Relaxed structures from a DFT study of interstitial H in amorphous Ga-Zn oxide (Ga:Zn = 1:5)

They can include metastable forms and reference structures, such as a clean host or a free molecule. Learned potentials proposed many of the starting structures, and made any amorphous part.

A periodic cell (Ga12HO78Zn60, charge +1), relaxed in r2SCAN:
151
Lattice="12.2873 0 0 0 12.2873 0 0 0 12.2873" pbc="T T T"
Zn 11.546 5.614 0.007
O 7.242 8.543 0.104
Zn 8.354 0.687 0.17
O 1.103 6.211 0.341
O 9.902 6.936 0.305
O 4.963 10.891 0.452
Zn 2.174 12.077 0.451
Zn 11.272 0.758 0.631
Zn 3.703 9.595 0.674
O 3.638 1.1 0.904
O 9.465 2.019 1.024
Zn 8.851 5.439 1.131
O 4.214 5.914 1.057
O 0.038 8.818 1.094
O 1.717 3.352 1.259
Zn 2.459 5.109 1.254
Zn 9.21 10.3 1.385
O 7.68 11.553 1.397
O 10.69 4.643 1.549
Zn 5.688 4.609 1.589
Zn 1.455 7.563 1.635
O 10.674 11.47 1.568
Zn 10.739 7.867 1.793
O 7.202 5.908 1.933
Zn 4.757 12.094 1.886
Zn 7.296 7.919 1.958
O 3.041 8.5 2.002
Zn 12.12 3.232 2.063
Zn 12.196 10.443 2.162
O 1.658 11.36 2.198
Zn 2.943 2.279 2.311
O 9.072 8.719 2.522
O 11.916 1.404 2.563
Zn 4.364 7.113 2.622
O 5.696 8.476 2.792
Zn 8.84 2.576 2.854
O 4.425 3.505 2.888
O 2.18 6.089 3.149
O 5.846 0.808 3.162
Zn 2.492 9.942 3.237
Ga 7.388 12.032 3.223
Zn 10.508 0.104 3.36
O 7.141 3.512 3.361
H 1.105 4.901 3.427
Zn 0.915 0.297 3.64
Zn 10.808 5.159 3.583
O 11.18 7.058 3.558
O 4.118 11.001 3.561
O 8.781 0.785 3.71
O 0.412 4.236 3.681
Ga 5.704 2.517 3.86
Zn 7.098 5.439 3.896
O 2.443 1.498 4.025
O 11.829 11.082 3.997
O 10.048 3.494 4.09
Zn 3.55 4.9 4.076
Ga 5.359 9.696 4.071
O 5.147 5.988 4.265
Zn 0.76 7.077 4.269
Zn 9.429 8.001 4.291
O 6.994 10.545 4.263
O 1.518 8.879 4.541
Zn 3.783 0.264 4.773
O 8.489 6.384 4.779
Zn 1.266 2.895 4.882
Zn 0.517 10.299 5.519
O 5.054 2.062 5.595
Ga 10.422 2.688 5.647
O 2.74 4.051 5.635
O 4.622 8.845 5.57
O 1.021 0.023 5.961
O 0.485 6.279 5.992
Zn 4.991 6.903 5.959
Zn 2.633 8.447 6.101
O 9.032 8.838 6.13
Zn 7.627 10.29 6.073
O 10.226 0.84 6.179
O 12.153 2.822 6.199
O 4.199 11.662 6.477
O 7.382 12.191 6.533
Zn 8.17 6.821 6.603
Ga 3.834 2.974 6.693
O 8.835 2.966 6.687
Ga 11.748 0.135 6.931
Zn 1.88 5.352 6.918
Zn 11.209 6.361 6.869
Zn 5.644 0.583 6.962
O 3.221 6.827 7.033
O 11.498 10.588 7.006
Ga 8.596 1.108 7.067
O 1.857 9.815 7.21
O 6.388 6.608 7.291
Zn 4.727 9.949 7.251
Zn 2.389 11.815 7.292
Ga 10.162 9.453 7.455
O 2.73 1.772 7.563
O 6.647 9.496 7.639
O 9.588 5.793 7.677
Zn 0.882 2.433 7.816
O 11.252 8.061 8.015
O 4.386 4.025 8.076
Ga 9.025 4.041 8.187
Zn 5.88 5.081 8.437
O 1.262 4.249 8.497
Zn 0.513 9.289 8.514
O 12.023 0.94 8.621
O 5.438 0.943 8.85
Zn 6.036 7.915 8.806
O 8.458 1.135 8.896
Zn 3.189 7.402 8.907
O 9.43 10.358 8.879
O 4.337 9.011 8.971
Zn 7.538 10.26 9.06
O 10.388 3.357 9.168
O 7.484 4.222 9.173
Zn 3.572 1.19 9.31
O 2.495 11.83 9.287
Zn 10.378 6.962 9.378
Zn 3.005 4.133 9.472
Zn 10.291 1.504 9.63
Zn 11.985 4.291 9.674
Ga 6.92 0.656 9.868
O 8.644 7.509 9.936
O 1.633 8.4 9.915
Zn 3.03 10.071 9.967
O 5.928 6.404 10.066
O 12.045 10.454 10.143
Zn 0.73 12.207 10.056
O 3.098 5.929 10.237
O 11.761 6.122 10.338
Zn 7.785 5.837 10.393
Ga 10.251 10.864 10.482
O 3.017 2.552 10.647
O 7.2 11.251 10.571
Zn 1.334 6.645 10.736
O 10.052 0.306 11.143
Zn 7.148 3.403 11.09
Zn 4.686 5.806 11.441
O 6.853 1.562 11.467
O 11.944 3.56 11.513
Ga 8.857 8.163 11.645
Zn 0.623 9.414 11.578
O 8.592 4.551 11.673
O 0.688 0.721 11.843
Zn 1.346 2.576 11.764
O 9.752 9.734 11.816
O 2.34 10.333 11.784
Zn 4.505 2.314 11.977
O 5.483 3.958 11.988
Zn 10.119 3.359 12.113
Zn 6.685 10.386 12.247

A periodic cell (Ga12HO78Zn60, charge +1), relaxed in HSE06:
151
Lattice="12.2873 0 0 0 12.2873 0 0 0 12.2873" pbc="T T T"
Zn 11.549 5.62 0.007
O 7.245 8.557 0.109
Zn 8.349 0.701 0.181
O 1.103 6.22 0.339
O 9.901 6.949 0.309
Zn 2.194 12.066 0.428
O 4.966 10.873 0.497
Zn 11.276 0.743 0.607
Zn 3.702 9.579 0.672
O 3.643 1.099 0.904
O 9.451 2.024 1.036
Zn 8.842 5.459 1.118
O 4.214 5.925 1.056
O 0.041 8.813 1.099
O 1.742 3.356 1.245
Zn 2.455 5.124 1.256
Zn 9.209 10.302 1.379
O 7.687 11.556 1.399
O 10.684 4.652 1.545
Zn 5.679 4.622 1.588
Zn 1.456 7.563 1.642
O 10.681 11.46 1.556
Zn 10.737 7.87 1.802
O 7.198 5.91 1.944
Zn 4.749 12.097 1.904
Zn 12.142 3.242 2.03
Zn 7.29 7.93 1.958
O 3.044 8.495 2.013
Zn 12.204 10.447 2.153
O 1.677 11.338 2.172
Zn 2.955 2.283 2.308
O 11.921 1.412 2.51
O 9.073 8.725 2.524
Zn 4.376 7.12 2.624
O 5.701 8.483 2.814
Zn 8.837 2.571 2.881
O 4.43 3.507 2.893
O 2.154 6.084 3.149
O 5.863 0.817 3.151
Zn 2.5 9.935 3.241
Ga 7.391 12.034 3.22
Zn 10.52 0.117 3.324
O 7.14 3.51 3.393
H 1.102 4.906 3.417
Zn 0.924 0.305 3.566
Zn 10.83 5.141 3.572
O 11.174 7.052 3.561
O 4.111 11.009 3.586
O 8.789 0.768 3.711
O 0.421 4.228 3.657
Ga 5.704 2.514 3.861
Zn 7.088 5.44 3.903
O 2.429 1.494 4.015
O 11.856 11.119 3.982
O 10.053 3.489 4.106
Zn 3.54 4.904 4.071
Ga 5.355 9.707 4.079
O 5.128 5.994 4.267
Zn 0.747 7.08 4.293
Zn 9.421 7.991 4.289
O 6.983 10.56 4.269
O 1.508 8.885 4.549
Zn 3.754 0.265 4.801
O 8.467 6.395 4.791
Zn 1.263 2.901 4.875
Zn 0.517 10.319 5.511
O 5.045 2.061 5.588
O 2.739 4.048 5.63
O 4.616 8.852 5.574
Ga 10.423 2.683 5.657
O 1.034 0.01 5.99
O 0.459 6.244 5.988
Zn 4.974 6.908 5.963
Zn 2.631 8.461 6.105
O 9.04 8.848 6.133
Zn 7.631 10.293 6.07
O 10.23 0.844 6.196
O 12.155 2.804 6.191
O 4.202 11.662 6.498
Zn 8.163 6.819 6.612
O 7.385 12.192 6.55
Ga 3.834 2.978 6.686
O 8.842 2.961 6.699
Ga 11.752 0.13 6.929
Zn 1.869 5.344 6.913
Zn 11.198 6.375 6.881
Zn 5.646 0.589 6.962
O 3.2 6.829 7.03
O 11.492 10.586 6.989
Ga 8.601 1.107 7.07
O 1.858 9.802 7.239
O 6.376 6.607 7.287
Zn 4.745 9.946 7.256
Zn 2.389 11.79 7.311
Ga 10.167 9.457 7.453
O 2.737 1.784 7.56
O 6.657 9.496 7.648
O 9.581 5.788 7.688
Zn 0.887 2.426 7.805
O 11.243 8.062 8.02
O 4.388 4.032 8.058
Ga 9.026 4.036 8.194
Zn 5.885 5.079 8.435
O 1.249 4.24 8.502
Zn 0.508 9.274 8.526
O 12.026 0.931 8.617
O 5.449 0.97 8.847
Zn 6.031 7.911 8.801
O 8.461 1.123 8.894
Zn 3.18 7.4 8.905
O 9.451 10.363 8.882
O 4.338 8.998 8.97
Zn 7.566 10.282 9.047
O 10.381 3.352 9.175
O 7.485 4.222 9.173
Zn 3.578 1.193 9.294
O 2.506 11.832 9.297
Zn 10.378 6.959 9.386
Zn 3.003 4.126 9.45
Zn 10.295 1.491 9.613
Zn 11.975 4.276 9.693
Ga 6.921 0.666 9.865
O 1.626 8.385 9.925
O 8.652 7.508 9.954
Zn 3.03 10.064 9.951
Zn 0.733 12.199 10.046
O 5.927 6.401 10.064
O 3.099 5.918 10.229
O 12.051 10.448 10.15
O 11.759 6.109 10.337
Zn 7.782 5.84 10.383
Ga 10.264 10.863 10.487
O 7.157 11.255 10.55
O 3.021 2.552 10.637
Zn 1.337 6.622 10.731
O 10.063 0.303 11.137
Zn 7.14 3.412 11.096
Zn 4.681 5.802 11.436
O 6.869 1.569 11.458
O 11.935 3.545 11.534
Zn 0.639 9.405 11.579
O 8.583 4.56 11.674
Ga 8.854 8.17 11.653
O 0.706 0.711 11.83
Zn 1.35 2.567 11.764
O 9.741 9.74 11.808
O 2.36 10.313 11.773
Zn 4.49 2.323 11.972
O 5.478 3.959 11.996
Zn 10.103 3.369 12.14
Zn 6.68 10.403 12.239

A periodic cell (Ga12O78Zn60), relaxed in r2SCAN:
150
Lattice="12.2873 0 0 0 12.2873 0 0 0 12.2873" pbc="T T T"
Zn 10.174 3.328 0.027
Zn 8.34 0.616 0.12
Zn 11.391 5.87 0.072
O 7.154 8.635 0.096
O 9.79 7.065 0.34
Zn 2.349 11.993 0.339
Zn 11.47 0.648 0.381
O 0.997 6.24 0.436
O 4.952 10.958 0.527
Zn 3.801 9.559 0.716
O 3.617 1.133 0.914
O 8.779 2.334 0.947
Zn 8.759 5.537 1.106
O 4.19 6.002 1.07
O 12.242 8.842 1.1
O 1.666 3.422 1.194
Zn 2.439 5.175 1.322
Zn 9.197 10.266 1.313
O 7.689 11.525 1.366
O 10.635 11.508 1.42
O 10.643 4.689 1.48
Zn 1.401 7.636 1.692
Zn 5.579 4.695 1.768
Zn 10.671 7.917 1.865
O 7.165 6.002 1.995
Zn 7.188 8.022 1.964
O 2.973 8.584 2.025
Zn 4.651 12.137 1.996
Zn 12.148 10.494 2.101
O 1.62 11.38 2.075
O 11.776 1.547 2.175
Zn 12.177 3.439 2.16
Zn 2.906 2.34 2.26
O 9.006 8.782 2.573
Zn 4.247 7.177 2.716
O 5.591 8.576 2.822
Zn 8.571 2.616 2.899
O 5.9 0.906 3.038
O 4.317 3.518 2.969
Zn 10.424 0.26 3.109
O 2.37 6.184 3.137
Zn 0.826 0.481 3.239
Ga 7.342 12.036 3.161
Zn 2.402 10.002 3.256
O 6.974 3.603 3.45
Zn 10.572 5.116 3.639
O 11.116 7 3.561
O 3.979 11.122 3.644
O 8.725 0.797 3.683
O 0.244 4.427 3.797
Ga 5.592 2.499 3.913
O 11.798 11.373 3.869
O 2.246 1.579 3.958
O 9.981 3.35 4.023
Zn 7.032 5.523 3.968
Zn 0.703 6.378 4.139
Ga 5.223 9.791 4.126
Zn 3.516 4.914 4.161
O 5.121 6.017 4.317
Zn 9.433 7.992 4.311
O 6.87 10.653 4.312
O 1.404 8.949 4.515
Zn 1.162 3.064 4.816
O 8.566 6.313 4.776
Zn 3.18 0.158 5.009
Zn 0.377 10.341 5.295
O 5.032 2.063 5.647
Ga 10.351 2.482 5.557
O 4.507 8.854 5.558
O 2.675 4.051 5.683
Zn 4.955 6.975 6
Zn 7.572 10.222 6.048
O 1.252 12.089 5.972
O 12.135 2.385 6.086
O 0.672 6.505 6.078
Zn 2.312 8.275 6.086
O 9.07 8.87 6.109
O 10.173 0.676 6.21
O 4.161 11.595 6.526
O 8.803 2.856 6.586
Zn 8.202 6.798 6.605
Ga 3.804 2.967 6.721
Ga 11.881 0.21 6.802
Zn 11.32 6.509 6.839
Zn 5.596 0.531 6.91
O 11.599 10.602 6.912
O 7.394 12.041 6.902
Zn 1.953 5.364 7.03
O 3.248 6.833 7.099
Ga 8.633 1.05 7.206
O 6.415 6.638 7.254
Zn 4.63 9.806 7.29
Ga 10.206 9.552 7.417
Zn 2.39 11.523 7.45
O 2.059 9.572 7.521
O 2.69 1.79 7.583
O 9.709 5.833 7.559
O 6.618 9.457 7.63
Zn 0.851 2.472 7.819
Ga 9.102 4.048 7.993
O 4.34 4.094 8.048
O 11.209 8.121 8.079
Zn 5.913 5.052 8.351
O 1.246 4.254 8.536
O 12.088 0.895 8.568
Zn 0.513 9.204 8.597
O 5.439 1.062 8.786
O 10.578 3.34 8.765
O 9.431 10.504 8.786
Zn 7.489 10.62 8.803
O 7.591 4.315 8.91
Zn 6.174 7.891 8.861
O 8.508 1.297 9.017
Zn 3.228 7.375 8.985
O 4.432 8.923 9.096
Zn 3.573 1.198 9.282
Zn 10.324 6.9 9.348
O 2.597 11.782 9.367
Zn 3.03 4.115 9.504
Zn 10.433 1.657 9.694
Zn 11.942 4.256 9.736
Ga 6.889 0.856 9.858
O 8.576 7.417 9.912
Zn 0.769 12.146 9.948
O 1.568 8.302 10.036
Zn 3.085 9.976 9.989
O 5.919 6.315 10.054
O 12.02 10.446 10.162
Zn 7.751 5.644 10.325
O 3.091 5.886 10.314
O 11.685 6.052 10.412
Ga 10.217 10.907 10.428
O 7.204 11.392 10.482
O 3.083 2.546 10.671
Zn 1.325 6.547 10.817
O 10.067 0.363 11.159
O 11.762 3.031 11.292
O 6.625 1.541 11.538
Zn 4.743 5.767 11.492
Ga 8.719 8.191 11.563
Zn 0.65 9.379 11.58
O 0.874 0.614 11.729
O 8.662 4.596 11.666
O 9.628 9.765 11.711
Zn 1.377 2.515 11.752
O 2.409 10.216 11.789
Zn 4.638 2.231 11.94
Zn 7.325 3.273 12.029
Zn 6.63 10.5 12.121
O 5.519 3.955 12.226

A periodic cell (Ga12O78Zn60), relaxed in HSE06:
150
Lattice="12.2873 0 0 0 12.2873 0 0 0 12.2873" pbc="T T T"
Zn 10.158 3.335 0.023
Zn 8.328 0.627 0.128
Zn 11.4 5.873 0.064
O 7.168 8.641 0.105
O 9.802 7.068 0.348
Zn 2.353 11.991 0.333
Zn 11.472 0.643 0.367
O 1.001 6.248 0.434
O 4.959 10.937 0.556
Zn 3.791 9.548 0.691
O 3.628 1.124 0.913
O 8.77 2.339 0.954
Zn 8.759 5.547 1.091
O 4.192 6.002 1.075
O 12.251 8.836 1.115
O 1.701 3.417 1.178
Zn 2.436 5.184 1.321
Zn 9.192 10.271 1.309
O 7.691 11.532 1.372
O 10.641 11.501 1.409
O 10.654 4.684 1.469
Zn 1.405 7.63 1.712
Zn 5.577 4.699 1.77
Zn 10.676 7.913 1.88
O 7.171 5.999 1.998
Zn 7.191 8.023 1.97
O 2.981 8.583 2.02
Zn 4.656 12.134 2.004
Zn 12.212 3.422 2.111
Zn 12.152 10.498 2.095
O 1.627 11.369 2.066
O 11.78 1.542 2.157
Zn 2.924 2.334 2.257
O 9.019 8.787 2.573
Zn 4.251 7.181 2.714
O 5.601 8.568 2.845
Zn 8.567 2.61 2.916
O 4.32 3.516 2.976
Zn 10.429 0.261 3.088
O 5.901 0.905 3.053
O 2.346 6.192 3.131
Zn 0.828 0.476 3.215
Zn 2.416 9.997 3.248
Ga 7.342 12.037 3.165
O 6.971 3.603 3.458
Zn 10.622 5.073 3.581
O 11.105 6.971 3.565
O 8.731 0.785 3.676
O 3.984 11.117 3.654
O 0.267 4.386 3.761
O 2.247 1.565 3.947
Ga 5.594 2.501 3.916
O 11.8 11.381 3.86
O 9.974 3.35 4.04
Zn 7.016 5.524 3.97
Zn 3.504 4.918 4.148
Ga 5.227 9.79 4.13
Zn 0.691 6.332 4.157
O 5.1 6.02 4.32
Zn 9.417 7.981 4.311
O 6.868 10.657 4.311
O 1.418 8.979 4.535
Zn 1.169 3.044 4.817
O 8.498 6.36 4.804
Zn 3.175 0.148 5.011
Zn 0.365 10.36 5.289
Ga 10.355 2.492 5.569
O 4.512 8.861 5.566
O 5.043 2.084 5.651
O 2.673 4.052 5.676
Zn 4.941 6.973 6.005
Zn 7.585 10.232 6.044
O 1.243 12.1 5.981
O 12.132 2.398 6.091
O 0.635 6.458 6.076
Zn 2.345 8.32 6.093
O 9.085 8.896 6.109
O 10.176 0.691 6.218
O 4.162 11.6 6.535
O 8.81 2.861 6.596
Zn 8.177 6.805 6.63
Ga 3.807 2.981 6.712
Ga 11.875 0.209 6.809
Zn 11.292 6.519 6.841
Zn 5.595 0.546 6.906
O 11.593 10.611 6.909
O 7.394 12.054 6.889
Zn 1.94 5.362 7.023
O 3.225 6.84 7.096
Ga 8.629 1.057 7.196
O 6.389 6.645 7.272
Zn 4.668 9.819 7.292
Ga 10.209 9.56 7.418
Zn 2.388 11.517 7.443
O 2.699 1.802 7.569
O 9.69 5.833 7.571
O 6.636 9.463 7.638
O 2.05 9.576 7.554
Zn 0.861 2.468 7.809
O 4.338 4.101 8.039
Ga 9.093 4.05 8.001
O 11.199 8.124 8.079
Zn 5.908 5.055 8.365
O 1.24 4.246 8.54
O 12.087 0.896 8.566
Zn 0.501 9.191 8.614
O 5.444 1.07 8.781
O 10.555 3.342 8.789
O 9.447 10.505 8.794
Zn 7.514 10.634 8.798
O 7.584 4.31 8.912
Zn 6.156 7.892 8.869
O 8.502 1.278 9.005
Zn 3.22 7.378 8.982
O 4.429 8.923 9.092
Zn 3.576 1.201 9.261
Zn 10.328 6.9 9.351
O 2.591 11.795 9.358
Zn 3.027 4.113 9.49
Zn 10.418 1.637 9.669
Zn 11.936 4.24 9.743
Ga 6.885 0.854 9.854
O 8.59 7.409 9.937
Zn 0.767 12.143 9.947
O 1.562 8.292 10.045
Zn 3.065 9.982 9.953
O 5.92 6.318 10.068
O 12.021 10.444 10.175
Zn 7.75 5.645 10.319
O 3.093 5.88 10.309
O 11.69 6.043 10.405
Ga 10.224 10.904 10.436
O 7.175 11.391 10.472
O 3.093 2.543 10.659
Zn 1.33 6.535 10.816
O 10.066 0.359 11.152
O 11.771 3.044 11.32
O 6.632 1.543 11.526
Zn 4.738 5.76 11.494
Ga 8.728 8.191 11.577
Zn 0.662 9.376 11.588
O 0.879 0.611 11.725
Zn 1.389 2.507 11.744
O 8.651 4.596 11.668
O 9.625 9.766 11.71
O 2.42 10.217 11.768
Zn 4.638 2.231 11.934
Zn 7.319 3.272 12.037
Zn 6.627 10.504 12.121
O 5.517 3.951 12.237

A periodic cell (Ga12HO78Zn60, charge +1), relaxed in r2SCAN:
151
Lattice="12.2873 0 0 0 12.2873 0 0 0 12.2873" pbc="T T T"
Zn 11.417 5.822 0.032
O 7.173 8.6 0.104
Zn 8.33 0.634 0.164
O 1.031 6.21 0.345
O 9.815 7.031 0.342
Zn 2.361 11.973 0.347
Zn 11.491 0.588 0.43
O 4.928 10.903 0.501
Zn 3.767 9.514 0.722
O 3.657 1.107 0.897
O 8.787 2.362 0.955
Zn 8.79 5.509 1.124
O 4.173 5.992 1.083
O 12.285 8.804 1.078
O 1.727 3.381 1.167
Zn 2.447 5.143 1.223
Zn 9.179 10.279 1.337
O 7.671 11.541 1.401
O 10.693 4.677 1.481
O 10.649 11.467 1.466
Zn 1.431 7.565 1.626
Zn 5.588 4.681 1.746
Zn 10.684 7.929 1.836
Zn 12.165 3.297 1.947
Zn 4.731 12.117 1.94
O 7.171 5.961 1.988
Zn 7.242 7.981 1.963
O 2.991 8.509 2.066
Zn 12.175 10.443 2.103
O 1.649 11.338 2.082
O 11.834 1.445 2.244
Zn 2.943 2.31 2.246
O 9.026 8.768 2.562
Zn 4.338 7.166 2.677
O 5.646 8.572 2.792
Zn 8.654 2.652 2.925
O 4.332 3.537 2.958
O 5.883 0.88 3.098
Zn 10.474 0.183 3.195
O 2.102 6.095 3.151
Zn 2.448 9.988 3.241
Ga 7.375 12.058 3.212
Zn 0.879 0.379 3.355
H 1.068 4.919 3.405
O 7.017 3.588 3.511
O 0.385 4.223 3.625
Zn 10.795 5.138 3.562
O 11.138 7.049 3.561
O 4.05 11.074 3.605
O 8.775 0.818 3.675
Ga 5.607 2.518 3.903
O 11.844 11.241 3.893
O 2.335 1.513 3.951
O 10.048 3.455 4.031
Zn 7.033 5.51 3.964
Zn 3.467 4.95 4.12
Ga 5.301 9.765 4.106
O 5.067 6.05 4.27
Zn 0.726 7.112 4.262
Zn 9.386 8.007 4.313
O 6.936 10.62 4.303
O 1.458 8.937 4.56
O 8.459 6.403 4.809
Zn 3.569 0.272 4.873
Zn 1.229 2.911 4.862
Zn 0.469 10.384 5.432
O 4.934 2 5.593
Ga 10.392 2.643 5.607
O 4.563 8.869 5.573
O 2.68 4.048 5.651
O 0.509 6.321 5.994
Zn 4.946 6.941 5.994
O 1.065 12.26 6.007
Zn 2.563 8.45 6.128
O 9.02 8.859 6.143
Zn 7.613 10.296 6.086
O 10.216 0.814 6.204
O 12.126 2.78 6.162
O 4.176 11.635 6.504
O 8.799 2.942 6.6
Zn 8.15 6.856 6.637
Ga 3.773 2.966 6.713
O 7.399 12.169 6.663
Zn 11.221 6.411 6.84
Ga 11.76 0.132 6.929
Zn 5.628 0.556 6.938
O 11.497 10.572 6.943
Zn 1.863 5.356 6.961
Ga 8.613 1.12 7.131
O 3.191 6.834 7.053
O 6.36 6.647 7.284
O 1.904 9.773 7.338
Zn 4.704 9.91 7.287
Zn 2.379 11.745 7.358
Ga 10.153 9.479 7.467
O 2.675 1.78 7.597
O 9.613 5.835 7.617
O 6.641 9.513 7.668
Zn 0.823 2.464 7.823
O 4.343 4.074 8.033
Ga 9.045 4.061 8.069
O 11.212 8.073 8.06
Zn 5.892 5.051 8.384
O 1.248 4.258 8.541
Zn 0.5 9.221 8.528
O 12.029 0.915 8.626
O 5.442 1.003 8.809
O 10.481 3.352 8.916
Zn 6.109 7.9 8.859
O 9.42 10.449 8.851
O 8.487 1.221 8.962
O 7.527 4.275 8.994
Zn 3.228 7.341 8.952
O 4.371 8.944 9.004
Zn 7.505 10.446 9.003
Zn 3.583 1.19 9.303
O 2.578 11.791 9.327
Zn 10.313 6.897 9.355
Zn 3.02 4.117 9.482
Zn 10.348 1.606 9.684
Zn 11.953 4.238 9.74
Ga 6.903 0.813 9.868
O 8.572 7.44 9.919
O 1.589 8.324 9.934
Zn 3.051 9.995 9.952
Zn 0.769 12.142 9.961
O 5.903 6.35 10.068
O 12.022 10.442 10.159
Zn 7.737 5.679 10.339
O 3.098 5.89 10.297
O 11.688 6.06 10.38
Ga 10.231 10.897 10.472
O 7.229 11.38 10.57
O 3.109 2.549 10.657
Zn 1.308 6.564 10.724
O 10.066 0.36 11.195
O 11.845 3.159 11.402
O 6.642 1.548 11.529
Zn 4.73 5.762 11.485
Zn 0.649 9.363 11.549
Ga 8.749 8.176 11.584
O 0.877 0.604 11.745
Zn 1.416 2.495 11.716
O 8.669 4.613 11.663
O 9.654 9.749 11.755
O 2.408 10.187 11.778
Zn 4.655 2.228 11.925
Zn 7.329 3.291 11.975
O 5.516 3.966 12.204
Zn 6.639 10.457 12.191
Zn 10.154 3.322 12.257

A periodic cell (Ga12HO78Zn60, charge +1), relaxed in HSE06:
151
Lattice="12.2873 0 0 0 12.2873 0 0 0 12.2873" pbc="T T T"
Zn 11.413 5.834 0.035
O 7.176 8.617 0.112
Zn 8.316 0.646 0.167
O 9.814 7.044 0.35
Zn 2.379 11.965 0.32
Zn 11.487 0.608 0.387
O 1.026 6.212 0.354
O 4.927 10.881 0.554
Zn 3.745 9.498 0.693
O 3.663 1.103 0.897
O 8.774 2.368 0.966
Zn 8.78 5.529 1.117
O 4.173 6.002 1.088
O 12.285 8.801 1.083
O 1.758 3.385 1.161
Zn 2.446 5.157 1.228
Zn 9.174 10.287 1.322
O 7.674 11.549 1.401
O 10.65 11.477 1.422
O 10.687 4.688 1.484
Zn 1.425 7.562 1.64
Zn 5.579 4.696 1.756
Zn 10.682 7.932 1.849
Zn 12.19 3.316 1.905
O 7.167 5.97 2
Zn 7.234 7.999 1.97
Zn 4.712 12.114 1.967
O 2.986 8.512 2.067
Zn 12.175 10.469 2.055
O 1.662 11.322 2.057
O 11.829 1.466 2.195
Zn 2.965 2.313 2.246
O 9.031 8.784 2.562
Zn 4.34 7.179 2.681
O 5.648 8.572 2.829
Zn 8.644 2.655 2.947
O 4.336 3.542 2.97
Zn 10.467 0.212 3.13
O 5.886 0.886 3.098
O 2.08 6.104 3.158
Zn 2.45 9.981 3.241
Ga 7.369 12.061 3.209
Zn 0.881 0.401 3.266
H 1.066 4.926 3.398
O 7.012 3.591 3.535
O 0.396 4.218 3.602
Zn 10.816 5.123 3.55
O 11.137 7.048 3.569
O 4.033 11.076 3.633
O 8.774 0.811 3.667
O 11.839 11.283 3.843
O 2.32 1.508 3.939
Ga 5.606 2.517 3.908
O 10.054 3.448 4.046
Zn 7.019 5.517 3.971
Zn 3.46 4.959 4.118
Ga 5.291 9.775 4.123
O 5.051 6.058 4.281
Zn 0.719 7.117 4.296
Zn 9.379 8.008 4.31
O 6.922 10.631 4.302
O 1.449 8.954 4.596
O 8.438 6.422 4.817
Zn 3.517 0.261 4.906
Zn 1.234 2.922 4.851
Zn 0.403 10.409 5.355
O 4.935 2.012 5.593
Ga 10.401 2.617 5.604
O 2.678 4.051 5.647
O 4.554 8.879 5.588
O 0.485 6.281 5.996
Zn 4.925 6.95 6.007
O 1.093 12.205 6.015
O 12.137 2.719 6.145
O 9.04 8.881 6.136
Zn 7.615 10.297 6.077
O 10.228 0.792 6.211
Zn 2.56 8.494 6.164
O 4.181 11.632 6.522
O 8.824 2.924 6.608
Zn 8.143 6.841 6.643
Ga 3.776 2.976 6.703
O 7.399 12.171 6.654
Ga 11.784 0.123 6.92
Zn 5.628 0.565 6.926
Zn 11.212 6.423 6.857
O 11.53 10.556 6.935
Zn 1.862 5.356 6.964
Ga 8.621 1.105 7.12
O 3.169 6.845 7.063
O 6.351 6.644 7.285
Zn 4.728 9.903 7.31
Zn 2.386 11.705 7.38
Ga 10.167 9.488 7.458
O 2.002 9.735 7.501
O 2.68 1.791 7.577
O 9.608 5.825 7.625
O 6.66 9.511 7.672
Zn 0.833 2.463 7.813
O 4.343 4.081 8.019
Ga 9.053 4.049 8.069
O 11.201 8.074 8.066
Zn 5.898 5.044 8.384
O 12.037 0.904 8.611
O 1.236 4.25 8.551
Zn 0.489 9.201 8.556
O 5.453 1.028 8.793
O 9.447 10.459 8.842
O 8.484 1.199 8.945
O 10.476 3.343 8.934
Zn 6.112 7.885 8.865
O 7.535 4.267 8.982
Zn 3.22 7.35 8.965
O 4.4 8.925 9.034
Zn 7.537 10.46 8.988
Zn 3.592 1.206 9.277
O 2.585 11.821 9.34
Zn 10.311 6.893 9.364
Zn 3.021 4.115 9.465
Zn 10.339 1.576 9.644
Zn 11.946 4.214 9.768
Ga 6.899 0.816 9.856
O 8.576 7.432 9.94
Zn 3.027 9.994 9.891
O 1.566 8.291 9.966
Zn 0.773 12.14 9.959
O 5.907 6.331 10.073
O 12.027 10.442 10.168
Zn 7.738 5.667 10.328
O 3.1 5.878 10.298
O 11.68 6.041 10.383
Ga 10.241 10.893 10.472
O 7.188 11.38 10.548
O 3.123 2.553 10.649
Zn 1.307 6.528 10.731
O 10.064 0.357 11.173
O 6.65 1.552 11.513
O 11.848 3.161 11.451
Zn 4.728 5.75 11.486
Zn 0.668 9.348 11.548
Ga 8.742 8.179 11.594
O 0.891 0.606 11.737
Zn 1.438 2.489 11.72
O 8.654 4.616 11.672
O 9.64 9.752 11.739
O 2.423 10.183 11.742
Zn 4.658 2.226 11.922
Zn 7.32 3.289 12.002
O 5.513 3.961 12.228
Zn 6.622 10.473 12.184
Zn 10.133 3.342 12.267
